Relaxed crystal structures

InGa3Te4 (R3m), relaxed in r2SCAN+rVV10:
{"group": "R3m", "cell": {"a": 8.282, "c": 25.602}, "sites": [["In", "3a", 0, 0, 0.0555], ["In", "3a", 0, 0, 0.9497], ["Ga", "9b", 0.4966, 0.5034, 0.0502], ["Ga", "9b", 0.4967, 0.5033, 0.9545], ["Te", "9b", 0.1757, 0.8243, 0.1034], ["Te", "9b", 0.1754, 0.8246, 0.9012], ["Te", "3a", 0, 0, 0.7619], ["Te", "3a", 0, 0, 0.5765]]}

InGa3Te4 (P21/c), relaxed in r2SCAN+rVV10:
{"group": "P2_1/c", "cell": {"a": 8.258, "b": 7.142, "c": 17.22, "beta": 89.93}, "sites": [["In", "4e", 0.8772, 0.0863, 0.3195], ["Ga", "4e", 0.3729, 0.0798, 0.3206], ["Ga", "4e", 0.1255, 0.5867, 0.3309], ["Ga", "4e", 0.625, 0.5827, 0.3213], ["Te", "4e", 0.8708, 0.4321, 0.4012], ["Te", "4e", 0.1362, 0.9172, 0.4015], ["Te", "4e", 0.6136, 0.9101, 0.3952], ["Te", "4e", 0.3788, 0.4101, 0.394]]}

In3GaTe4 (R3m), relaxed in r2SCAN+rVV10:
{"group": "R3m", "cell": {"a": 8.518, "c": 26.29}, "sites": [["Ga", "3a", 0, 0, 0.0473], ["Ga", "3a", 0, 0, 0.9529], ["In", "9b", 0.5047, 0.4953, 0.0529], ["In", "9b", 0.5049, 0.4951, 0.9479], ["Te", "9b", 0.1572, 0.8428, 0.0997], ["Te", "9b", 0.1579, 0.8421, 0.901], ["Te", "3a", 0, 0, 0.7767], ["Te", "3a", 0, 0, 0.5563]]}

In3GaTe4 (P63/mmc), relaxed in r2SCAN+rVV10:
{"group": "P6_3/mmc", "cell": {"a": 8.526, "c": 17.368}, "sites": [["Ga", "4e", 0, 0, 0.3213], ["In", "12k", 0.5057, 0.0114, 0.3295], ["Te", "12k", 0.1576, 0.3152, 0.3994], ["Te", "4f", "2/3", "1/3", 0.4186]]}

In3GaTe4 (P31m), relaxed in r2SCAN+rVV10:
{"group": "P31m", "cell": {"a": 7.382, "c": 17.502}, "sites": [["Ga", "1a", 0, 0, 0.3217], ["Ga", "1a", 0, 0, 0.1794], ["In", "2b", "1/3", "2/3", 0.3295], ["In", "2b", "1/3", "2/3", 0.1725], ["Te", "3c", 0.3113, 0, 0.4017], ["Te", "3c", 0.3121, 0, 0.0998], ["Ga", "1a", 0, 0, 0.832], ["In", "1a", 0, 0, 0.681], ["In", "2b", "1/3", "2/3", 0.8294], ["In", "2b", "1/3", "2/3", 0.6717], ["Te", "3c", 0.6817, 0, 0.9058], ["Te", "3c", 0.6726, 0, 0.5946]]}

InGa3Te4 (P3), relaxed in r2SCAN+rVV10:
{"group": "P3", "cell": {"a": 10.901, "c": 17.971}, "sites": [["Ga", "1a", 0, 0, 0.325], ["In", "1a", 0, 0, 0.1814], ["In", "3d", 0.1485, 0.433, 0.3173], ["Ga", "3d", 0.147, 0.4354, 0.1729], ["Ga", "3d", 0.8546, 0.569, 0.3176], ["Ga", "3d", 0.8592, 0.5698, 0.1815], ["Te", "1b", "1/3", "2/3", 0.4065], ["Te", "3d", 0.4832, 0.1036, 0.3895], ["Te", "3d", 0.1974, 0.2322, 0.3915], ["Te", "1b", "1/3", "2/3", 0.0993], ["Te", "3d", 0.4761, 0.0994, 0.1106], ["Te", "3d", 0.2013, 0.2499, 0.1064], ["Ga", "1a", 0, 0, 0.8162], ["Ga", "1a", 0, 0, 0.6816], ["In", "3d", 0.4353, 0.1488, 0.8175], ["Ga", "3d", 0.4358, 0.147, 0.6732], ["Ga", "3d", 0.5675, 0.8523, 0.8176], ["Ga", "3d", 0.57, 0.8559, 0.6816], ["Te", "1c", "2/3", "1/3", 0.908], ["Te", "3d", 0.1031, 0.4839, 0.8903], ["Te", "3d", 0.2286, 0.1944, 0.8871], ["Te", "1c", "2/3", "1/3", 0.5982], ["Te", "3d", 0.0976, 0.4781, 0.6097], ["Te", "3d", 0.2374, 0.1913, 0.6123]]}
